Relaxed structures: R-3 BaSnF6(11-20) on I-42d CuAlS2(101)

2 cells of BaSnF6(11-20) on 2 of CuAlS2(101), with [1-102] along [11-1]; the film is strained by +1.3% and −1.4% in the plane and +0.3% along its normal. The learned potential PET-MAD placed the film on the substrate, for up to three pairs of terminations. DFT then relaxed up to 6 Å on each side of the interface, with the rest of the substrate held and the rest of the film rigid, and the same atoms of each slab alone.

The interface (16 Al, 10 Ba, 16 Cu, 60 F, 32 S and 10 Sn atoms), relaxed in r2SCAN+rVV10:
144
Lattice="-2.6386 5.8518 0 -7.9158 -5.8518 0 0 0 50.4" pbc="T T F"
S -9.568 -1.872 6.59
S -4.291 -1.872 6.59
Cu -8.013 -3.168 7.199
Cu -5.374 2.683 7.199
Cu -8.242 -0.597 7.828
Cu -2.965 -0.597 7.828
S -6.486 -4.327 8.129
S -3.848 1.525 8.129
Al -5.192 -2.464 8.532
Al -2.554 3.387 8.532
S -6.527 -0.74 9.246
S -1.249 -0.739 9.246
Al -7.925 -4.789 9.828
Al -5.286 1.062 9.828
S -6.608 2.801 10.385
S -1.331 2.801 10.385
Cu -7.917 -1.281 10.989
Cu -2.64 -1.281 10.989
S -9.27 0.474 11.584
S -3.993 0.474 11.584
Cu -5.277 -3.618 12.173
Cu -2.639 2.234 12.173
S -6.596 -1.842 12.793
S -3.958 4.01 12.793
Al -5.277 -0.097 13.35
Al -2.639 5.755 13.35
S -6.562 1.663 13.939
S -1.285 1.663 13.939
Al -7.916 -2.428 14.528
Al -5.277 3.424 14.528
S -9.235 -0.683 15.086
S -3.958 -0.683 15.086
Cu -7.916 1.093 15.705
Cu -2.639 1.093 15.705
S -6.631 -2.999 16.294
S -3.993 2.853 16.294
Cu -5.277 -1.238 16.883
Cu -2.639 4.614 16.883
S -6.597 0.538 17.503
S -1.319 0.538 17.503
Al -7.916 -3.569 18.061
Al -5.277 2.283 18.061
S -9.2 -1.809 18.649
S -3.923 -1.809 18.649
Al -2.637 -0.047 19.247
Al -7.904 -0.051 19.251
S -6.598 -4.163 19.803
S -3.982 1.679 19.812
Cu -5.313 -2.364 20.383
Cu -2.677 3.47 20.381
S -1.361 -0.625 21.012
S -6.618 -0.595 21.053
Cu -7.865 -4.77 21.623
Cu -5.213 1.15 21.704
S -3.946 -2.884 22.146
S -1.309 2.878 22.125
Al -8.024 -1.181 22.717
Al -2.637 -1.128 22.828
S -9.257 0.511 23.463
S -3.902 0.593 23.501
Al -5.267 -3.613 23.771
Al -2.672 2.426 23.857
S -6.599 -1.845 24.477
S -3.982 4.068 24.505
F -7.014 2.026 25.198
F -1.505 2.524 25.225
F -2.533 0.349 26.316
Sn -7.86 -2.551 26.457
F -5.535 -0.022 26.576
F -8.566 -0.703 26.701
F -7.326 -4.439 26.762
F -4.394 2.242 27.375
Ba -3.306 4.753 27.495
Sn -3.953 0.338 27.637
Ba -7.263 1.677 27.675
F -9.236 -2.857 27.861
F -6.494 -2.252 27.896
F -3.539 -1.58 27.935
F -2.452 0.712 28.892
F -5.237 0.358 29.178
F -7.982 0.06 29.745
F -3.921 3.114 29.822
F -2.824 5.637 30.136
F -6.844 2.683 30.204
F -7.035 -3.72 30.79
F -3.145 -0.808 30.906
Ba -5.903 -1.193 31.245
Sn -9.211 0.27 31.275
Ba -1.978 1.702 31.262
Sn -5.253 3.189 31.266
F -8.705 -1.6 31.674
F -4.747 1.326 31.674
F -7.658 0.785 32.361
F -3.7 3.711 32.361
F -7.835 -5.441 32.778
F -3.877 -2.515 32.778
F -6.636 -2.8 33.418
F -2.679 0.126 33.418
F -5.492 -0.248 33.832
F -1.534 2.678 33.832
F -8.401 -0.79 34.52
F -4.443 2.136 34.52
Sn -7.895 -2.658 34.934
Sn -3.938 0.268 34.934
Ba -7.237 1.728 34.933
Ba -3.279 4.654 34.933
F -7.386 -4.526 35.345
F -3.428 -1.6 35.345
F -6.339 -2.141 36.032
F -2.381 0.785 36.032
F -9.155 -2.515 36.449
F -5.197 0.411 36.449
F -7.956 0.126 37.089
F -3.998 3.051 37.089
F -6.811 2.678 37.503
F -2.853 5.603 37.503
F -7.082 -3.716 38.191
F -3.124 -0.79 38.191
Sn -9.213 0.274 38.592
Sn -5.255 3.2 38.592
Ba -5.923 -1.203 38.659
Ba -1.965 1.723 38.659
F -8.714 -1.579 39.038
F -4.756 1.347 39.038
F -7.642 0.8 39.675
F -3.685 3.726 39.675
F -7.84 -5.447 40.105
F -3.882 -2.521 40.105
F -6.651 -2.821 40.858
F -2.693 0.105 40.858
F -5.452 -0.225 41.211
F -1.494 2.701 41.211
F -8.267 -0.774 41.985
F -4.309 2.152 41.985
Ba -7.215 1.751 42.198
Ba -3.257 4.677 42.198
Sn -7.898 -2.688 42.419
Sn -3.94 0.238 42.419
F -7.46 -4.597 42.775
F -3.502 -1.671 42.775
F -6.283 -2.353 43.473
F -2.326 0.573 43.473
F -9.286 -2.406 43.774
F -5.328 0.52 43.774

The strained slab of R-3 BaSnF6(11-20) alone (10 Ba, 60 F and 10 Sn atoms), relaxed in r2SCAN+rVV10:
80
Lattice="-2.6386 5.8518 0 -7.9158 -5.8518 0 0 0 30.72" pbc="T T F"
F -6.517 -2.899 6.547
F -2.559 0.027 6.547
F -5.548 -0.047 6.854
F -1.59 2.879 6.854
F -8.332 -0.723 7.551
F -4.374 2.203 7.551
Sn -7.898 -2.628 7.906
Sn -3.94 0.297 7.906
Ba -7.262 1.713 8.106
Ba -3.304 4.639 8.106
F -7.524 -4.543 8.32
F -3.566 -1.617 8.32
F -6.383 -2.169 9.104
F -2.425 0.757 9.104
F -9.148 -2.502 9.456
F -5.19 0.424 9.456
F -7.952 0.139 10.195
F -3.995 3.065 10.195
F -6.825 2.664 10.618
F -2.867 5.59 10.618
F -7.076 -3.737 11.264
F -3.118 -0.811 11.264
Ba -5.913 -1.191 11.649
Ba -1.955 1.735 11.649
Sn -9.218 0.262 11.707
Sn -5.26 3.188 11.707
F -8.709 -1.599 12.101
F -4.751 1.327 12.101
F -7.662 0.786 12.788
F -3.704 3.712 12.788
F -7.839 -5.44 13.205
F -3.881 -2.514 13.205
F -6.64 -2.799 13.845
F -2.682 0.126 13.845
F -5.495 -0.247 14.259
F -1.538 2.679 14.259
F -8.405 -0.789 14.947
F -4.447 2.137 14.947
Sn -7.899 -2.657 15.361
Sn -3.941 0.269 15.361
Ba -7.241 1.729 15.36
Ba -3.283 4.655 15.36
F -7.39 -4.525 15.772
F -3.432 -1.599 15.772
F -6.343 -2.14 16.459
F -2.385 0.786 16.459
F -9.158 -2.514 16.876
F -5.2 0.412 16.876
F -7.959 0.126 17.516
F -4.002 3.052 17.516
F -6.815 2.679 17.93
F -2.857 5.604 17.93
F -7.086 -3.715 18.617
F -3.128 -0.789 18.617
Sn -9.217 0.275 19.019
Sn -5.259 3.201 19.019
Ba -5.927 -1.202 19.086
Ba -1.969 1.724 19.086
F -8.718 -1.578 19.465
F -4.76 1.348 19.465
F -7.646 0.801 20.102
F -3.688 3.727 20.102
F -7.844 -5.446 20.532
F -3.886 -2.52 20.532
F -6.654 -2.82 21.285
F -2.696 0.106 21.285
F -5.456 -0.224 21.638
F -1.498 2.702 21.638
F -8.27 -0.773 22.412
F -4.313 2.153 22.412
Ba -7.219 1.752 22.625
Ba -3.261 4.678 22.625
Sn -7.902 -2.687 22.846
Sn -3.944 0.239 22.846
F -7.464 -4.596 23.202
F -3.506 -1.67 23.202
F -6.287 -2.352 23.9
F -2.329 0.574 23.9
F -9.289 -2.405 24.201
F -5.331 0.521 24.201

The interface (16 Al, 10 Ba, 16 Cu, 60 F, 32 S and 10 Sn atoms), relaxed in r2SCAN+rVV10:
144
Lattice="-2.6386 5.8518 0 -7.9158 -5.8518 0 0 0 50.4" pbc="T T F"
S -6.588 -4.226 6.59
S -3.95 1.626 6.59
S -6.609 -0.674 7.522
S -1.332 -0.674 7.522
Al -5.691 -2.648 7.748
Al -3.052 3.203 7.748
Al -7.905 -4.879 8.228
Al -5.266 0.973 8.228
S -9.143 -3.061 8.931
S -6.504 2.791 8.931
Cu -7.759 -1.277 9.391
Cu -2.482 -1.278 9.391
S -9.264 0.417 10.045
S -3.987 0.417 10.045
Cu -5.319 -3.644 10.594
Cu -2.68 2.208 10.594
S -6.584 -1.848 11.271
S -3.945 4.004 11.271
Al -5.277 -0.097 11.819
Al -2.639 5.755 11.819
S -6.562 1.663 12.407
S -1.285 1.663 12.407
Al -7.916 -2.428 12.996
Al -5.277 3.424 12.996
S -9.235 -0.683 13.554
S -3.958 -0.683 13.554
Cu -7.916 1.093 14.174
Cu -2.639 1.093 14.174
S -6.631 -2.999 14.762
S -3.993 2.853 14.762
Cu -5.277 -1.238 15.351
Cu -2.639 4.614 15.351
S -6.597 0.538 15.971
S -1.319 0.538 15.971
Al -7.916 -3.569 16.529
Al -5.277 2.283 16.529
S -9.2 -1.809 17.118
S -3.923 -1.809 17.118
Al -7.916 -0.048 17.706
Al -2.639 -0.048 17.706
S -6.596 -4.156 18.264
S -3.958 1.696 18.264
Cu -5.277 -2.38 18.884
Cu -2.639 3.472 18.884
S -6.614 -0.621 19.458
S -1.358 -0.622 19.478
Cu -7.914 -4.722 20.067
Cu -5.266 1.135 20.08
S -9.226 -2.938 20.657
S -6.607 2.9 20.684
Al -7.894 -1.206 21.222
Al -2.635 -1.234 21.245
S -3.916 0.547 21.84
S -9.117 0.609 21.771
Al -5.204 -3.492 22.527
Al -2.535 2.255 22.461
S -3.839 4.077 22.936
S -6.522 -1.663 22.979
Cu -0.232 0.289 23.146
Cu -5.584 0.428 23.337
Cu -8.024 -2.816 23.976
Cu -5.285 2.929 24.027
S -1.581 1.557 24.332
S -6.996 1.745 24.477
F -8.6 -0.645 26.096
F -4.412 2.481 26.133
F -5.598 -0.47 26.418
F -1.511 2.733 26.902
F -6.743 -2.727 27.107
F -2.746 0.299 27.19
Sn -7.216 -0.832 27.473
Ba -7.835 -5.169 27.717
Ba -3.909 -2.241 27.66
Sn -3.209 2.168 27.665
F -7.598 1.081 27.878
F -3.713 4.051 28.078
F -8.71 -1.23 28.72
F -4.829 1.636 28.665
F -5.955 -0.953 29.013
F -2.07 1.93 29.268
F -7.169 -3.588 29.789
F -3.235 -0.671 29.802
F -4.355 -3.205 30.205
F -0.371 -0.267 30.244
F -8.048 0.28 30.876
F -4.112 3.204 30.869
Sn -5.912 -3.72 31.308
Ba -9.21 -2.251 31.286
Sn -1.956 -0.79 31.304
Ba -5.258 0.659 31.256
F -6.422 -1.859 31.705
F -2.464 1.067 31.705
F -7.469 -4.244 32.392
F -3.511 -1.318 32.392
F -7.291 1.982 32.809
F -3.334 4.907 32.809
F -8.49 -0.659 33.449
F -4.532 2.267 33.449
F -5.677 -0.285 33.863
F -1.719 2.641 33.863
F -6.725 -2.669 34.551
F -2.767 0.257 34.551
Ba -7.89 -5.187 34.964
Ba -3.932 -2.261 34.964
Sn -7.231 -0.801 34.965
Sn -3.273 2.125 34.965
F -7.741 1.067 35.376
F -3.783 3.992 35.376
F -8.788 -1.318 36.063
F -4.83 1.608 36.063
F -5.972 -0.944 36.48
F -2.014 1.981 36.48
F -7.171 -3.585 37.12
F -3.213 -0.659 37.12
F -4.358 -3.211 37.534
F -0.4 -0.285 37.534
F -8.045 0.257 38.221
F -4.087 3.182 38.221
Sn -5.913 -3.733 38.623
Sn -1.956 -0.807 38.623
Ba -9.203 -2.256 38.69
Ba -5.245 0.67 38.69
F -6.413 -1.881 39.069
F -2.455 1.045 39.069
F -7.484 -4.259 39.707
F -3.526 -1.333 39.707
F -7.287 1.988 40.136
F -3.329 4.914 40.136
F -8.476 -0.639 40.889
F -4.518 2.287 40.889
F -5.717 -0.309 41.242
F -1.759 2.617 41.242
F -6.86 -2.686 42.016
F -2.902 0.24 42.016
Ba -7.912 -5.21 42.229
Ba -3.954 -2.284 42.229
Sn -7.229 -0.771 42.45
Sn -3.271 2.154 42.45
F -7.667 1.138 42.806
F -3.709 4.064 42.806
F -8.843 -1.106 43.504
F -4.885 1.819 43.504
F -5.841 -1.053 43.805
F -1.883 1.873 43.805
